Relaxed structures from a DFT study of an O vacancy in a stack of amorphous Al2O3 between TaN(001) electrodes

They can include metastable forms and reference structures, such as a clean host or a free molecule. Learned potentials proposed many of the starting structures, and made any amorphous part.

A periodic cell (Al74N65O110Ta65), relaxed in r2SCAN:
314
Lattice="11.2093 0 0 0 11.2093 0 0.1236 -0.2526 26.5632" pbc="T T T"
N 3.613 6.127 -0.002
N 7.112 0.205 0.134
Ta 1.955 1.449 0.143
Ta 6.511 2.274 0.056
Ta 10.851 3.052 0.093
N 1.834 3.634 0.073
Ta 4.101 4.019 0.119
N 6.232 4.52 0.055
Ta 8.341 5.061 0.079
Ta 5.786 6.695 0.125
N 9.609 9.666 0.053
Ta 4.983 11.064 0.124
Ta 9.282 0.626 0.202
Ta 1.446 5.789 0.173
Ta 10.038 7.475 0.18
Ta 3.203 8.211 0.19
Ta 0.509 10.248 0.204
Ta 8.778 2.949 1.99
Ta 10.355 5.46 2.022
N 7.601 9.305 2
Ta 4.581 2.029 2.062
Ta 7.793 7.112 2.134
N 2.574 1.501 2.169
Ta 1.722 3.446 2.247
Ta 6.011 4.388 2.244
Ta 3.392 6.279 2.169
Ta 5.421 8.806 2.214
N 0.573 9.724 2.242
Ta 9.675 9.913 2.201
Ta 2.454 10.646 2.227
N 4.73 10.941 2.188
N 6.765 2.36 2.286
N 10.831 3.321 2.343
N 1.33 5.528 2.328
N 5.598 6.572 2.267
N 9.975 7.64 2.344
Ta 1.041 7.744 2.265
N 3.182 8.543 2.27
Ta 6.934 0.189 2.358
N 9.045 0.819 2.36
Ta 11.196 1.172 2.363
N 3.826 4.121 2.391
N 8.174 4.991 2.369
N 10.518 5.432 4.247
Ta 7.305 9.362 4.175
Ta 2.061 1.448 4.295
N 4.269 1.846 4.289
Ta 0.419 10.315 4.311
N 8.657 2.788 4.356
Ta 1.442 5.948 4.442
N 3.622 6.176 4.412
Ta 5.711 6.826 4.36
N 7.812 7.145 4.419
Ta 2.973 8.328 4.375
Ta 4.93 11.064 4.394
Ta 9.17 0.617 4.52
Ta 6.458 2.406 4.483
N 1.784 3.669 4.51
Ta 4.063 3.959 4.543
N 6.149 4.625 4.503
Ta 9.953 7.451 4.538
N 0.801 8.117 4.474
N 5.152 8.911 4.486
N 9.509 9.64 4.479
N 2.659 10.54 4.452
N 7.036 0.297 4.643
Ta 10.766 3.364 4.595
Ta 8.378 4.965 4.588
N 11.179 1.218 4.7
N 7.391 9.273 6.211
N 2.328 1.468 6.53
Ta 4.449 2.069 6.549
Ta 10.28 5.388 6.509
N 3.28 8.518 6.489
Ta 8.574 2.932 6.609
N 1.212 5.71 6.557
Ta 3.322 6.366 6.597
N 5.603 6.685 6.551
N 0.402 10.068 6.559
N 4.805 11.067 6.63
N 6.589 2.226 6.686
N 10.763 3.174 6.672
N 3.83 4.229 6.693
N 8.1 5.046 6.741
Ta 7.828 7.237 6.709
N 10.066 7.588 6.721
Ta 1.063 7.965 6.653
N 9.164 0.73 6.762
Ta 1.732 3.579 6.775
Ta 6.042 4.441 6.831
Ta 5.397 8.931 6.789
Ta 9.4 9.711 6.797
Ta 2.578 10.531 6.833
Ta 7.032 0.074 6.924
Ta 0.201 1.025 6.923
Ta 1.446 5.81 8.649
Ta 5.741 6.863 8.64
Ta 10.978 3.313 8.732
Ta 3.09 8.523 8.685
N 4.313 1.964 8.79
Ta 8.113 5.263 8.818
N 3.552 6.367 8.763
Ta 9.706 7.685 8.828
Ta 0.55 10.277 8.79
Ta 8.992 0.56 8.911
Ta 2.11 1.715 8.861
Ta 6.343 2.659 8.919
N 8.629 2.968 8.873
Ta 4.035 4.21 8.853
N 10.425 5.46 8.868
N 0.916 8.01 8.941
Ta 4.964 10.986 8.869
N 1.872 3.796 8.987
Ta 7.363 9.368 9.04
N 6.932 0.401 9.124
N 6.092 4.804 9.062
N 5.185 8.876 9.067
N 9.609 9.786 9.092
N 2.687 10.713 9.121
N 11.156 1.161 9.156
N 7.606 7.175 9.656
Al 8.818 3.017 10.813
O 9.254 1.228 10.92
O 10.696 3.399 10.855
O 8.642 4.911 10.884
Al 10.537 5.422 10.926
O 1.191 5.931 10.851
O 10.262 7.377 10.88
Al 0.922 7.931 10.882
O 1.722 1.716 11.008
O 3.833 4.502 10.97
O 2.932 8.502 10.958
O 0.858 9.914 11.042
Al 2.77 10.43 11.025
O 4.598 10.898 10.985
Al 11.101 1.519 11.089
O 7.489 9.343 11.173
Al 7.205 7.619 11.312
Al 5.262 3.525 11.526
Al 2.458 5.136 11.896
O 5.645 7.67 12.135
Al 5.301 0.611 12.294
Al 3.928 7.807 12.326
O 4.355 2.166 12.414
O 2.647 0.035 12.639
O 7.115 0.381 12.596
Al 2.512 1.95 12.597
O 8.565 3.141 12.6
O 11.114 0.632 12.734
Al 8.539 5.021 12.739
O 10.233 5.657 12.72
O 0.62 8.005 12.704
Al 8.067 10.054 12.653
O 6.062 4.531 12.751
O 7.997 6.929 12.762
Al 10.009 7.5 12.84
O 9.715 9.418 12.776
Al 0.192 10.016 12.764
O 1.95 3.81 12.937
O 2.846 6.538 12.905
Al 8.02 1.696 13.354
O 3.345 8.867 13.627
Al 6.528 7.607 13.75
Al 1.892 7.874 13.945
O 4.923 0.057 14.005
O 7.481 9.093 14.131
Al 3.291 10.534 14.104
O 1.708 1.78 14.312
Al 6.532 4.037 14.314
Al 11.015 1.28 14.378
O 6.689 2.288 14.406
O 1.009 9.686 14.437
O 9.09 0.799 14.457
O 8.102 4.857 14.453
Al 1.245 3.786 14.602
O 5.159 7.294 14.653
O 10.779 2.979 14.811
O 9.947 7.588 14.758
Al 5.642 1.12 15.209
Al 8.499 8.355 15.448
O 1.55 7.151 15.509
O 2.815 11.053 15.726
Al 11.037 6.544 15.769
Al 2.651 1.693 15.918
O 2.473 3.536 15.875
O 6.048 4.689 15.939
O 7.396 7.011 15.942
Al 8.575 0.208 16.029
O 11.216 0.471 15.987
O 4.441 2.108 16.006
Al 10.18 4.038 16.094
Al 5.409 6.495 16.127
Al 1.205 10.366 16.074
Al 7.874 5.254 16.176
O 3.862 5.627 16.185
O 6.776 0.275 16.285
Al 4.139 3.904 16.507
O 8.445 3.581 16.622
O 8.82 9.739 16.558
O 9.578 5.705 16.656
Al 2.477 6.338 16.829
O 9.238 1.158 17.368
O 1.78 1.503 17.491
Al 11.125 1.544 17.48
O 11.148 7.257 17.513
O 10.94 3.339 17.575
O 0.97 9.745 17.738
O 5.503 7.054 17.802
Al 8.174 2.456 17.904
O 2.915 7.678 17.907
Al 6.157 0.244 18.005
O 6.483 2.035 18.183
O 1.914 5.319 18.183
O 4.228 3.844 18.258
Al 9.671 6.516 18.318
O 4.87 10.379 18.319
O 8.511 7.942 18.424
Al 1.255 8.074 18.364
Al 8.695 9.677 18.378
Al 0.537 4.402 18.728
O 8.025 5.632 18.686
Al 6.982 7.112 18.725
O 7.471 10.815 19.038
O 11.145 1.073 19.248
Al 2.371 1.575 19.172
Al 4.339 7.543 19.214
Al 5.377 2.911 19.328
Al 0.501 10.546 19.331
O 4.134 1.541 19.433
O 10.09 9.786 19.369
O 8.784 2.917 19.516
O 1.705 3.252 19.539
Al 3.105 4.635 19.483
O 10.626 5.555 19.549
O 2.24 -0.175 19.626
Al 3.931 10.422 19.757
O 6.257 4.322 20.022
Al 7.973 4.456 20.021
O 6.133 7.902 20.013
O 4.066 6.004 20.061
O 1.105 7.74 20.063
O 3.493 8.766 20.297
Al 9.916 1.793 20.409
Al 7.381 0.096 20.884
O 6.349 1.784 20.919
O 4.047 3.589 20.881
O 9.16 0.385 21.098
O 1.635 5.134 21.114
Al 0.181 6.478 21.097
O 0.538 10.085 21.129
Al 9.819 9.659 21.176
O 4.634 -0.152 21.265
O 2.337 1.63 21.343
Al 4.28 1.7 21.28
O 10.827 2.996 21.321
Al 5.103 5.045 21.272
Al 1.432 3.287 21.371
Al 2.003 8.65 21.38
O 7.88 9.494 21.38
O 10.171 7.818 21.485
O 8.421 4.955 21.6
Al 6.745 8.05 21.716
Al 1.608 0.106 21.903
O 5.933 6.415 22.057
Al 9.662 3.95 22.417
O 10.817 5.349 22.635
O 1.494 7.363 22.579
O 2.598 10.029 22.621
O 6.847 0.123 22.723
O 8.501 2.595 22.725
Al 6.621 2.303 22.765
O 5.391 8.74 22.769
Al 5.212 10.499 22.84
O 6.11 4.132 22.887
Al 1.97 5.385 22.93
O 7.956 7.292 22.913
O 0.417 0.807 22.992
O 4.789 1.866 22.967
O 1.746 3.543 23.101
O 3.76 5.632 23.071
Al 7.371 5.594 23.066
Al 9.55 7.881 23.137
O 9.804 9.727 23.12
Al 4.695 7.222 23.488
Al 8.183 10.506 23.546
Al 0.986 2.203 24.011
Al 4.867 4.578 24.181
Al 10.858 10.92 24.165
O 8.717 4.911 24.265
O 10.621 3.068 24.362
Al 10.603 5.352 24.448
O 4.496 10.875 24.432
O 9.165 0.485 24.48
Al 8.769 2.302 24.48
O 10.498 7.264 24.494
Al 1.215 7.682 24.453
O 3.22 8.124 24.513
Al 2.828 9.99 24.483
O 2.437 1.292 24.573
Al 4.172 1.668 24.578
O 6.91 2.099 24.578
O 1.335 5.794 24.579
O 5.767 6.207 24.567
O 7.553 9.322 24.596
O 0.936 9.607 24.569
N 0.145 0.714 25.762
N 10.647 5.037 26.319
N 4.384 1.599 26.45
N 8.792 2.566 26.367
N 8.036 6.937 26.448
N 1.151 7.748 26.497
N 5.389 8.607 26.534
Ta 7.492 8.976 26.465
N 2.839 10.255 26.473

A periodic cell (Al74N65O110Ta65), relaxed in r2SCAN:
314
Lattice="11.2093 0 0 0 11.2093 0 0.1236 -0.2526 26.5632" pbc="T T T"
Ta 6.511 2.275 0.029
N 3.62 6.116 0.017
N 9.613 9.651 0.036
N 7.115 0.194 0.121
Ta 1.959 1.449 0.12
Ta 10.861 3.053 0.074
N 1.853 3.632 0.068
Ta 4.125 3.996 0.107
N 6.238 4.516 0.066
Ta 8.342 5.054 0.062
Ta 5.805 6.695 0.109
Ta 4.988 11.061 0.103
Ta 9.297 0.609 0.18
Ta 1.436 5.786 0.162
Ta 10.054 7.463 0.163
Ta 3.21 8.204 0.173
Ta 0.515 10.236 0.182
Ta 4.586 2.017 2.035
Ta 8.806 2.947 1.977
Ta 10.391 5.439 2.007
N 7.6 9.293 1.989
N 2.573 1.497 2.143
Ta 7.802 7.102 2.107
N 6.782 2.335 2.228
Ta 1.745 3.459 2.242
Ta 3.406 6.285 2.171
Ta 1.057 7.739 2.244
N 3.189 8.549 2.244
Ta 5.425 8.8 2.22
N 0.571 9.715 2.221
Ta 9.672 9.893 2.189
Ta 2.452 10.641 2.207
N 4.736 10.938 2.162
Ta 6.938 0.175 2.34
N 9.054 0.808 2.311
Ta 11.219 1.169 2.333
Ta 6.037 4.372 2.281
N 1.357 5.533 2.341
N 5.617 6.562 2.25
N 9.986 7.612 2.331
N 10.859 3.306 2.355
N 3.85 4.12 2.377
N 8.203 4.989 2.366
N 10.528 5.429 4.237
Ta 7.297 9.344 4.178
Ta 2.085 1.452 4.271
N 4.295 1.837 4.271
N 8.666 2.776 4.346
Ta 5.702 6.823 4.346
Ta 2.981 8.314 4.345
Ta 0.422 10.31 4.29
Ta 9.2 0.581 4.449
Ta 6.47 2.436 4.415
N 3.627 6.165 4.412
N 7.816 7.136 4.393
N 2.66 10.535 4.428
Ta 4.932 11.042 4.351
N 1.784 3.661 4.521
Ta 4.069 3.962 4.539
N 6.161 4.65 4.53
Ta 1.448 5.939 4.467
Ta 9.968 7.44 4.53
N 0.81 8.112 4.451
N 5.145 8.906 4.491
N 9.508 9.616 4.454
N 7.038 0.305 4.593
Ta 10.751 3.371 4.6
Ta 8.383 4.963 4.589
N 11.199 1.233 4.653
N 7.385 9.237 6.245
N 2.329 1.462 6.512
Ta 4.435 2.086 6.534
Ta 10.294 5.404 6.504
N 3.255 8.507 6.469
N 0.425 10.064 6.515
N 9.185 0.749 6.62
N 6.555 2.238 6.617
Ta 8.55 2.915 6.589
N 1.224 5.688 6.585
Ta 3.326 6.36 6.592
N 5.605 6.699 6.557
Ta 1.059 7.942 6.633
N 4.805 11.08 6.598
N 10.756 3.203 6.691
N 3.846 4.239 6.7
Ta 7.841 7.199 6.697
N 10.064 7.609 6.715
Ta 9.42 9.739 6.732
Ta 7.045 0.104 6.817
Ta 1.75 3.576 6.799
Ta 6.062 4.45 6.836
N 8.143 5.016 6.79
Ta 5.357 8.943 6.776
Ta 2.581 10.53 6.801
Ta 0.198 1.039 6.866
Ta 1.441 5.812 8.671
Ta 5.748 6.866 8.651
Ta 3.086 8.556 8.676
Ta 0.537 10.277 8.733
Ta 8.997 0.583 8.753
Ta 2.131 1.708 8.809
N 4.315 1.968 8.76
Ta 10.996 3.28 8.761
N 3.541 6.378 8.761
Ta 9.69 7.678 8.812
Ta 4.95 10.992 8.845
Ta 6.351 2.652 8.899
N 8.644 2.868 8.913
Ta 4.034 4.21 8.863
Ta 8.106 5.277 8.855
N 10.431 5.444 8.893
N 0.914 8.022 8.932
Ta 7.36 9.367 8.874
N 6.92 0.394 9.012
N 1.875 3.796 9.033
N 9.602 9.773 9.002
N 11.163 1.125 9.124
N 6.087 4.807 9.069
N 5.189 8.885 9.06
N 2.68 10.729 9.075
N 7.585 7.214 9.682
Al 8.855 2.953 10.841
O 9.257 0.888 10.942
O 10.696 3.153 10.867
O 8.695 4.856 10.861
Al 10.479 5.556 10.948
O 1.155 5.952 10.868
O 10.238 7.443 10.856
Al 0.887 8.002 10.878
O 1.819 1.519 10.993
O 3.885 4.556 10.983
O 2.863 8.615 10.955
O 7.482 9.565 10.971
O 0.798 10.005 11.029
Al 2.702 10.625 11.007
O 4.582 10.993 10.954
Al 11.165 1.363 11.069
Al 7.176 7.879 11.28
Al 5.346 3.552 11.452
Al 2.47 5.169 11.877
Al 8.463 10.709 11.856
O 5.597 7.843 12.132
Al 5.34 0.668 12.283
Al 3.865 7.913 12.255
O 4.394 2.228 12.383
O 7.155 0.581 12.547
O 6.376 4.53 12.537
Al 2.562 1.952 12.614
O 8.662 3.097 12.608
O 2.701 0.007 12.71
Al 8.416 4.973 12.72
O 10.119 5.72 12.717
O 7.981 7.086 12.654
O 0.552 8.065 12.701
O 9.614 9.557 12.673
O 11.122 0.623 12.769
Al 0.153 10.002 12.794
O 1.986 3.811 12.891
O 2.834 6.609 12.854
Al 9.853 7.569 12.868
Al 7.916 1.869 13.538
Al 6.504 7.522 13.657
O 3.448 8.809 13.763
O 4.987 0.144 14.01
Al 1.853 7.93 13.957
Al 3.418 10.527 14.142
O 1.737 1.811 14.302
Al 6.332 4.452 14.299
Al 10.967 1.314 14.384
O 6.538 2.545 14.406
O 5.635 6.268 14.424
O 9.055 0.928 14.534
O 8.033 4.97 14.496
O 0.984 9.644 14.452
Al 1.289 3.777 14.576
O 7.11 8.825 14.562
O 10.816 3.018 14.769
O 9.819 7.611 14.793
Al 5.656 1.253 15.223
O 1.523 7.156 15.496
Al 8.335 8.248 15.618
O 2.82 11.043 15.714
Al 10.995 6.569 15.753
Al 2.648 1.689 15.927
O 2.492 3.539 15.878
Al 8.573 0.165 16.042
O 11.225 0.476 15.963
O 4.414 2.083 16.102
Al 10.242 4.03 16.086
O 3.853 5.638 16.141
Al 1.211 10.367 16.066
O 6.046 4.543 16.17
Al 5.479 6.335 16.197
O 6.79 0.363 16.274
Al 7.885 5.118 16.304
O 7.365 6.878 16.42
Al 4.155 3.895 16.547
O 8.53 3.476 16.591
O 8.769 9.706 16.621
O 9.614 5.649 16.672
Al 2.463 6.335 16.815
O 9.262 1.08 17.417
O 1.78 1.474 17.494
Al 11.126 1.509 17.491
O 11.12 7.27 17.503
O 10.971 3.304 17.564
O 0.965 9.761 17.737
O 5.373 7.051 17.798
Al 8.203 2.403 17.907
O 2.875 7.681 17.895
Al 6.154 0.263 17.99
O 6.498 2.047 18.202
O 1.909 5.316 18.178
O 4.2 3.865 18.293
Al 9.674 6.494 18.329
Al 1.228 8.077 18.348
O 4.867 10.394 18.297
Al 8.688 9.666 18.427
Al 6.983 7.094 18.536
O 8.559 7.925 18.535
O 8.026 5.571 18.639
Al 0.54 4.384 18.711
O 7.45 10.818 19.053
Al 2.377 1.575 19.169
Al 4.329 7.532 19.217
O 11.173 1.073 19.272
Al 5.372 2.923 19.318
Al 0.513 10.545 19.338
O 4.14 1.55 19.432
O 10.101 9.807 19.384
O 8.798 2.902 19.517
O 1.705 3.246 19.541
Al 3.08 4.649 19.507
O 10.637 5.535 19.549
O 2.251 -0.174 19.648
Al 3.944 10.419 19.744
O 6.178 7.842 19.937
O 6.249 4.321 20.025
Al 7.965 4.444 20.003
O 4.042 6.012 20.09
O 1.109 7.731 20.052
O 3.506 8.767 20.292
Al 9.927 1.782 20.416
Al 7.38 0.105 20.88
O 6.359 1.79 20.927
O 4.039 3.592 20.901
O 9.162 0.383 21.114
O 1.642 5.127 21.11
Al 0.187 6.468 21.078
O 0.557 10.062 21.134
Al 9.833 9.646 21.176
O 4.647 -0.149 21.251
Al 4.29 1.706 21.276
O 10.838 2.988 21.326
Al 5.099 5.046 21.259
O 2.353 1.631 21.352
Al 1.444 3.279 21.368
Al 2.009 8.641 21.366
O 7.891 9.492 21.384
O 10.186 7.806 21.477
O 8.42 4.948 21.581
Al 6.76 8.027 21.646
Al 1.632 0.096 21.88
O 5.929 6.411 22.05
Al 9.665 3.948 22.386
O 10.816 5.342 22.625
O 1.51 7.354 22.572
O 2.619 10.022 22.612
O 6.847 0.118 22.72
O 8.513 2.596 22.718
O 5.409 8.729 22.729
Al 6.63 2.305 22.755
Al 5.22 10.483 22.819
O 6.124 4.13 22.892
Al 1.981 5.383 22.923
O 7.96 7.28 22.886
O 0.43 0.792 22.971
O 4.799 1.87 22.964
Al 7.379 5.585 23.047
O 1.747 3.543 23.101
O 3.768 5.625 23.073
Al 9.555 7.861 23.121
O 9.818 9.707 23.113
Al 4.723 7.212 23.455
Al 8.191 10.485 23.505
Al 0.99 2.191 23.987
Al 10.867 10.907 24.14
Al 4.872 4.572 24.169
O 8.721 4.909 24.263
O 10.631 3.045 24.371
Al 10.604 5.346 24.431
Al 1.225 7.675 24.434
O 4.506 10.863 24.417
O 9.172 0.466 24.459
Al 8.788 2.286 24.466
O 10.505 7.256 24.484
O 3.237 8.118 24.507
Al 2.839 9.977 24.464
O 2.44 1.287 24.559
Al 4.175 1.649 24.56
O 6.928 2.094 24.568
O 1.34 5.789 24.572
O 5.773 6.203 24.565
O 7.564 9.312 24.58
O 0.946 9.595 24.554
N 0.153 0.698 25.745
N 10.648 5.028 26.298
N 4.386 1.583 26.427
N 8.798 2.55 26.363
N 8.058 6.925 26.42
Ta 7.513 8.954 26.437
N 1.162 7.744 26.482
N 5.406 8.598 26.538
N 2.844 10.251 26.456

A periodic cell (Al74N65O110Ta65), relaxed in r2SCAN:
314
Lattice="11.2093 0 0 0 11.2093 0 0.1236 -0.2526 26.5632" pbc="T T T"
N 6.24 4.527 0.028
N 3.613 6.124 0.011
N 7.112 0.2 0.14
Ta 1.962 1.444 0.136
Ta 6.516 2.278 0.051
Ta 10.856 3.058 0.081
N 1.845 3.63 0.065
Ta 4.115 4.01 0.106
Ta 8.344 5.043 0.07
Ta 5.802 6.706 0.113
N 9.613 9.659 0.058
Ta 4.99 11.048 0.116
Ta 9.299 0.621 0.196
Ta 1.439 5.777 0.171
Ta 10.053 7.465 0.173
Ta 3.207 8.208 0.187
Ta 0.511 10.245 0.194
Ta 8.795 2.95 1.976
Ta 10.369 5.444 2.01
N 7.609 9.301 2
Ta 4.583 2.029 2.054
Ta 7.807 7.104 2.117
N 2.581 1.484 2.166
Ta 1.754 3.445 2.236
Ta 6.031 4.381 2.216
Ta 3.388 6.273 2.178
N 5.604 6.573 2.245
Ta 5.426 8.81 2.19
N 0.571 9.717 2.227
Ta 9.672 9.9 2.21
Ta 2.456 10.633 2.212
N 4.738 10.943 2.171
N 9.056 0.819 2.343
Ta 11.21 1.171 2.35
N 6.774 2.349 2.272
N 10.852 3.311 2.341
N 1.337 5.52 2.338
N 9.98 7.618 2.348
Ta 1.046 7.736 2.255
N 3.192 8.536 2.265
Ta 6.945 0.186 2.365
N 3.854 4.11 2.409
N 8.191 4.991 2.37
N 10.485 5.401 4.241
Ta 7.309 9.327 4.175
Ta 2.065 1.441 4.29
N 4.281 1.845 4.306
N 8.681 2.784 4.341
Ta 5.73 6.821 4.333
Ta 0.435 10.304 4.295
N 6.163 4.633 4.442
N 3.604 6.166 4.428
N 7.838 7.131 4.395
Ta 2.972 8.314 4.368
N 2.671 10.535 4.437
Ta 4.943 11.062 4.36
Ta 9.185 0.596 4.489
Ta 6.471 2.402 4.462
N 1.813 3.662 4.505
Ta 1.405 5.934 4.457
N 0.813 8.117 4.458
N 5.153 8.906 4.473
N 9.521 9.622 4.486
N 7.056 0.279 4.647
Ta 10.813 3.335 4.586
Ta 4.084 3.959 4.58
Ta 8.346 4.943 4.604
Ta 9.976 7.445 4.567
N 11.191 1.189 4.709
N 7.402 9.247 6.226
N 2.33 1.449 6.522
Ta 10.292 5.34 6.524
N 5.612 6.693 6.474
N 3.274 8.51 6.474
N 0.41 10.041 6.545
Ta 4.442 2.058 6.57
N 6.646 2.233 6.628
Ta 8.677 2.968 6.583
N 1.234 5.683 6.583
Ta 3.337 6.349 6.614
Ta 1.06 7.939 6.637
N 4.812 11.043 6.622
N 10.835 3.143 6.67
Ta 6.055 4.512 6.741
Ta 7.844 7.203 6.696
N 9.178 0.722 6.757
Ta 1.778 3.564 6.767
N 3.863 4.228 6.765
N 8.154 5.056 6.826
N 10.072 7.539 6.751
Ta 5.397 8.898 6.775
Ta 9.426 9.683 6.79
Ta 2.58 10.513 6.827
Ta 7.051 0.054 6.891
Ta 0.208 0.991 6.926
Ta 5.648 6.912 8.556
Ta 6.431 2.462 8.72
Ta 11.006 3.312 8.728
Ta 1.482 5.791 8.665
Ta 3.105 8.49 8.682
Ta 2.12 1.711 8.847
N 4.33 1.976 8.821
N 3.583 6.34 8.818
Ta 9.643 7.643 8.825
Ta 0.548 10.26 8.775
Ta 9.027 0.537 8.91
N 8.658 2.94 8.89
N 1.968 3.801 8.948
Ta 4.178 4.228 8.923
Ta 7.849 5.12 8.886
N 10.437 5.44 8.861
N 0.928 8.004 8.94
Ta 4.967 11.034 8.856
Ta 7.348 9.35 9.02
N 5.162 8.967 9.065
N 9.609 9.745 9.082
N 2.69 10.686 9.104
N 6.968 0.358 9.161
N 11.175 1.144 9.158
N 7.489 7.093 9.666
N 6.101 3.853 10.107
Al 8.909 3.025 10.804
O 9.275 1.225 10.936
O 10.735 3.383 10.872
O 8.669 4.899 10.889
Al 10.505 5.452 10.884
O 1.151 5.959 10.856
O 10.221 7.385 10.88
Al 0.898 7.943 10.866
O 1.746 1.725 11.007
O 3.721 4.596 11.026
O 2.932 8.506 10.96
O 0.862 9.932 11.044
Al 2.778 10.434 11.011
O 4.604 10.925 10.967
Al 11.135 1.5 11.082
O 7.46 9.318 11.158
Al 7.153 7.598 11.315
Al 5.147 3.802 11.684
Al 2.357 5.186 11.945
O 5.614 7.658 12.17
Al 5.245 0.599 12.323
O 4.424 2.224 12.336
Al 3.898 7.811 12.342
O 8.419 3.141 12.539
O 2.714 0.077 12.623
O 7.075 0.398 12.56
Al 2.532 1.982 12.588
Al 8.032 10.052 12.625
O 11.13 0.626 12.732
O 10.24 5.661 12.71
O 0.595 8.032 12.693
Al 8.556 5.03 12.751
O 7.971 6.906 12.767
Al 9.992 7.504 12.824
O 9.685 9.428 12.761
Al 0.162 10.011 12.751
O 2.792 6.571 12.946
O 1.937 3.82 12.969
O 5.924 4.646 12.975
Al 7.998 1.682 13.351
O 3.321 8.895 13.622
Al 6.506 7.594 13.78
O 4.905 0.084 14.031
Al 1.861 7.915 13.952
O 7.468 9.099 14.11
Al 3.271 10.553 14.114
O 1.725 1.765 14.303
O 9.08 0.795 14.442
Al 11.04 1.28 14.369
O 6.693 2.279 14.434
Al 6.569 4.028 14.412
O 0.999 9.706 14.43
O 8.162 4.817 14.48
Al 1.213 3.83 14.625
O 5.133 7.37 14.711
O 9.951 7.596 14.743
O 10.767 2.977 14.787
Al 5.633 1.129 15.241
Al 8.502 8.373 15.421
O 1.543 7.183 15.52
O 2.807 11.051 15.741
Al 11.038 6.552 15.764
Al 2.627 1.69 15.924
O 2.422 3.527 15.903
O 7.414 7.024 15.901
Al 8.568 0.212 16.021
O 11.216 0.48 15.983
O 4.419 2.13 16.004
O 6.09 4.728 16
Al 10.147 4.023 16.078
Al 5.396 6.491 16.133
Al 1.196 10.367 16.081
Al 7.886 5.28 16.212
O 3.851 5.61 16.161
O 6.768 0.271 16.295
Al 4.08 3.897 16.531
O 8.821 9.744 16.545
O 8.436 3.582 16.639
O 9.599 5.701 16.655
Al 2.481 6.35 16.821
O 9.232 1.158 17.36
O 1.772 1.49 17.504
Al 11.118 1.543 17.486
O 11.144 7.269 17.51
O 10.938 3.338 17.551
O 0.969 9.746 17.74
O 5.505 7.048 17.802
Al 8.162 2.447 17.911
O 2.921 7.681 17.904
Al 6.149 0.243 18.018
O 6.468 2.037 18.181
O 1.907 5.33 18.175
O 4.2 3.851 18.27
Al 9.678 6.523 18.317
O 4.865 10.372 18.32
O 8.506 7.942 18.416
Al 1.258 8.074 18.362
Al 8.692 9.677 18.37
Al 0.531 4.401 18.708
O 8.025 5.629 18.659
Al 6.979 7.111 18.726
O 7.471 10.817 19.034
Al 2.367 1.576 19.185
Al 4.343 7.545 19.216
O 11.134 1.072 19.252
Al 5.361 2.923 19.326
Al 0.493 10.545 19.333
O 4.133 1.536 19.428
O 10.086 9.782 19.361
O 8.781 2.911 19.514
O 1.69 3.253 19.532
Al 3.08 4.649 19.507
O 10.626 5.552 19.541
O 2.233 -0.177 19.639
Al 3.926 10.419 19.758
O 6.26 4.327 20.009
Al 7.977 4.456 20.008
O 6.128 7.905 20.008
O 4.067 6.007 20.064
O 1.106 7.734 20.058
O 3.49 8.764 20.295
Al 9.908 1.792 20.42
Al 7.382 0.087 20.884
O 6.349 1.779 20.918
O 4.058 3.585 20.874
O 9.159 0.378 21.097
O 1.654 5.127 21.099
Al 0.181 6.476 21.096
O 0.531 10.077 21.126
Al 9.813 9.654 21.17
O 4.635 -0.155 21.262
O 2.337 1.634 21.328
Al 4.289 1.697 21.276
O 10.82 2.998 21.322
Al 5.107 5.044 21.269
Al 1.419 3.282 21.368
Al 2.002 8.647 21.377
O 7.881 9.483 21.358
O 10.171 7.814 21.479
O 8.427 4.957 21.584
Al 6.747 8.047 21.712
Al 1.611 0.103 21.885
O 5.945 6.41 22.044
Al 9.657 3.955 22.429
O 10.832 5.348 22.619
O 1.499 7.355 22.57
O 2.597 10.026 22.612
O 6.85 0.108 22.717
O 8.5 2.588 22.712
Al 6.623 2.303 22.759
O 5.391 8.734 22.761
Al 5.214 10.493 22.836
O 6.116 4.13 22.881
Al 1.978 5.379 22.924
O 7.958 7.293 22.91
O 0.423 0.804 22.977
O 4.793 1.862 22.962
Al 7.377 5.593 23.048
O 1.745 3.539 23.095
O 3.768 5.628 23.06
Al 9.552 7.882 23.133
O 9.801 9.725 23.113
Al 4.691 7.223 23.488
Al 8.185 10.506 23.555
Al 0.988 2.196 24.008
Al 4.876 4.577 24.178
O 8.734 4.902 24.227
Al 10.865 10.918 24.152
O 10.62 3.061 24.343
Al 10.616 5.356 24.433
Al 1.224 7.678 24.447
O 4.5 10.87 24.425
O 9.173 0.48 24.476
Al 8.774 2.294 24.47
O 10.507 7.263 24.483
O 3.219 8.121 24.503
Al 2.829 9.992 24.476
O 2.444 1.285 24.563
Al 4.177 1.672 24.574
O 6.916 2.087 24.569
O 1.343 5.79 24.572
O 5.766 6.208 24.557
O 7.555 9.318 24.595
O 0.938 9.603 24.56
N 0.154 0.716 25.746
N 10.646 5.033 26.297
N 4.396 1.585 26.444
N 8.798 2.555 26.354
N 8.056 6.927 26.43
N 1.158 7.741 26.488
N 5.39 8.604 26.507
Ta 7.501 8.963 26.465
N 2.843 10.25 26.464
